Relaxed structures: P42/mnm IrO2(110) on Cmc21 WP2(010)

3 cells of IrO2(110) on 4 of WP2(010), with [1-10] along [100]; the film is strained by +4.9% and +0.3% in the plane and −1.5% along its normal. The learned potential PET-MAD placed the film on the substrate, for up to three pairs of terminations. DFT then relaxed up to 6 Å on each side of the interface, with the rest of the substrate held and the rest of the film rigid, and the same atoms of each slab alone.

The interface (24 Ir, 48 O, 48 P and 24 W atoms), relaxed in r2SCAN+rVV10:
144
Lattice="6.3431 0 0 0 9.9445 0 0 0 43.2" pbc="T T F"
P 1.59 3.789 7.259
P 4.761 3.789 7.259
P 1.59 8.761 7.259
P 4.761 8.761 7.259
P 1.59 0.565 8.627
P 4.761 0.565 8.627
P 1.59 5.537 8.627
P 4.761 5.537 8.627
W 0.004 2.5 8.668
W 3.175 2.5 8.668
W 0.004 7.472 8.668
W 3.175 7.472 8.668
P 1.59 3.082 10.402
P 4.761 3.082 10.402
P 1.59 8.055 10.402
P 4.761 8.055 10.402
W 0.003 -0.001 10.565
W 3.175 -0.001 10.565
W 0.003 4.971 10.565
W 3.175 4.971 10.565
P 1.588 1.459 11.801
P 4.76 1.459 11.801
P 1.588 6.431 11.801
P 4.76 6.431 11.801
P 0 3.981 12.893
P 3.172 3.981 12.893
P 0 8.953 12.893
P 3.172 8.953 12.893
W 1.586 2.482 14.091
W 4.757 2.482 14.091
W 1.586 7.455 14.091
W 4.757 7.455 14.091
P 0 0.583 14.356
P 3.172 0.583 14.356
P 0 5.555 14.356
P 3.172 5.555 14.356
P 0 3.069 15.906
P 3.172 3.069 15.906
P 0 8.041 15.906
P 3.172 8.041 15.906
W 1.586 4.968 16.171
W 4.757 4.968 16.171
W 1.586 9.941 16.171
W 4.757 9.941 16.171
P 0 1.495 17.369
P 3.172 1.495 17.369
P 0 6.467 17.369
P 3.172 6.467 17.369
P 1.586 3.92 18.421
P 4.757 3.93 18.419
P 1.586 8.918 18.488
P 4.757 8.933 18.502
W 0.009 2.437 19.666
W 3.163 2.437 19.666
W 0.007 7.459 19.737
W 3.164 7.459 19.737
P 1.586 5.566 19.787
P 4.757 5.595 19.777
P 1.586 0.508 19.983
P 4.757 0.541 19.986
P 4.757 3.124 21.398
P 1.586 3.01 21.502
W 0.035 4.928 21.465
W 3.137 4.929 21.465
P 4.757 8.084 21.629
P 1.585 7.925 21.736
W 0.043 0.021 21.798
W 3.128 0.021 21.798
P 4.757 6.151 22.678
P 4.757 1.541 22.784
P 1.586 5.977 23.019
P 1.586 1.553 23.094
O 4.757 2.271 24.202
O 4.757 5.896 24.243
O 4.757 9.064 24.296
Ir 1.586 2.36 25.3
O 0.386 4.064 25.265
O 2.785 4.064 25.265
Ir 1.585 5.772 25.281
Ir 4.757 4.082 25.413
O 0.381 7.44 25.399
O 2.791 7.44 25.4
O 0.377 0.719 25.491
O 2.794 0.719 25.491
Ir 4.757 0.702 25.509
Ir 4.757 7.471 25.486
Ir 1.586 9.041 25.47
O 4.758 2.46 26.592
O 4.758 5.704 26.589
O 4.758 9.052 26.664
O 1.586 2.456 27.347
O 1.586 5.713 27.346
O 1.586 9.054 27.388
Ir 1.586 0.787 28.531
O 3.565 0.777 28.547
O 5.95 0.777 28.548
Ir 4.758 2.439 28.537
Ir 1.586 4.084 28.522
O 3.561 4.082 28.541
O 5.955 4.082 28.542
Ir 4.758 5.723 28.535
Ir 1.586 7.374 28.532
O 3.565 7.385 28.542
O 5.95 7.385 28.542
Ir 4.758 9.053 28.571
O 1.586 2.425 29.701
O 1.586 5.739 29.701
O 1.586 9.054 29.701
O 4.756 2.426 30.481
O 4.756 5.74 30.481
O 4.756 9.055 30.481
O 0.385 0.769 31.666
O 2.778 0.769 31.665
Ir 4.754 0.767 31.658
Ir 1.582 2.427 31.66
O 0.385 4.083 31.666
O 2.778 4.083 31.665
Ir 4.754 4.082 31.658
Ir 1.582 5.742 31.66
O 0.385 7.398 31.666
O 2.778 7.398 31.665
Ir 4.754 7.397 31.658
Ir 1.582 9.056 31.66
O 4.748 2.425 32.818
O 4.748 5.74 32.818
O 4.748 9.055 32.818
O 1.582 2.427 33.594
O 1.582 5.742 33.594
O 1.582 9.057 33.594
Ir 4.751 2.427 34.728
Ir 4.751 5.742 34.728
Ir 4.751 9.057 34.728
Ir 1.582 0.77 34.812
O 3.565 0.768 34.85
O 5.938 0.769 34.842
Ir 1.582 4.085 34.812
O 3.565 4.083 34.85
O 5.938 4.084 34.842
Ir 1.582 7.399 34.812
O 3.565 7.398 34.85
O 5.938 7.398 34.842
O 1.572 2.427 35.915
O 1.572 5.742 35.915
O 1.572 9.057 35.915

The strained slab of P42/mnm IrO2(110) alone (24 Ir and 48 O atoms), relaxed in r2SCAN+rVV10:
72
Lattice="6.3431 0 0 0 9.9445 0 0 0 25.6" pbc="T T F"
O 4.76 2.393 6.978
O 4.76 5.707 6.978
O 4.759 9.022 6.978
O 0.396 0.735 8.101
O 2.783 0.735 8.101
Ir 4.761 0.735 8.104
O 0.396 4.05 8.101
O 2.784 4.05 8.101
Ir 4.761 4.05 8.104
O 0.396 7.364 8.101
O 2.783 7.365 8.101
Ir 4.761 7.365 8.104
Ir 1.59 2.392 8.188
Ir 1.59 5.707 8.188
Ir 1.589 9.022 8.188
O 4.762 2.392 9.294
O 4.762 5.707 9.294
O 4.761 9.022 9.294
O 1.589 2.391 10.087
O 1.589 5.706 10.087
O 1.589 9.021 10.087
Ir 1.591 0.734 11.246
O 3.571 0.734 11.235
O 5.954 0.734 11.236
Ir 4.763 2.392 11.231
Ir 1.591 4.049 11.246
O 3.571 4.049 11.235
O 5.954 4.049 11.236
Ir 4.762 5.706 11.231
Ir 1.591 7.363 11.246
O 3.571 7.363 11.235
O 5.954 7.364 11.236
Ir 4.762 9.021 11.231
O 1.592 2.391 12.41
O 1.592 5.706 12.41
O 1.592 9.021 12.41
O 4.762 2.392 13.19
O 4.762 5.707 13.19
O 4.762 9.022 13.19
O 0.391 0.735 14.375
O 2.784 0.735 14.373
Ir 4.759 0.734 14.367
Ir 1.587 2.394 14.369
Ir 4.759 4.049 14.367
O 0.391 4.05 14.375
O 2.784 4.05 14.373
Ir 1.587 5.708 14.369
O 0.391 7.365 14.375
O 2.784 7.365 14.373
Ir 4.759 7.363 14.367
Ir 1.587 9.023 14.369
O 4.754 2.392 15.526
O 4.754 5.707 15.526
O 4.754 9.022 15.526
O 1.588 2.394 16.303
O 1.588 5.709 16.303
O 1.588 9.023 16.303
Ir 4.757 2.394 17.436
Ir 4.757 5.708 17.436
Ir 4.757 9.023 17.436
Ir 1.587 0.736 17.52
Ir 1.587 4.051 17.52
Ir 1.587 7.366 17.52
O 3.571 0.735 17.558
O 5.944 0.735 17.551
O 3.571 4.049 17.558
O 5.944 4.05 17.551
O 3.571 7.364 17.558
O 5.944 7.365 17.551
O 1.577 2.394 18.623
O 1.577 5.709 18.623
O 1.577 9.023 18.623
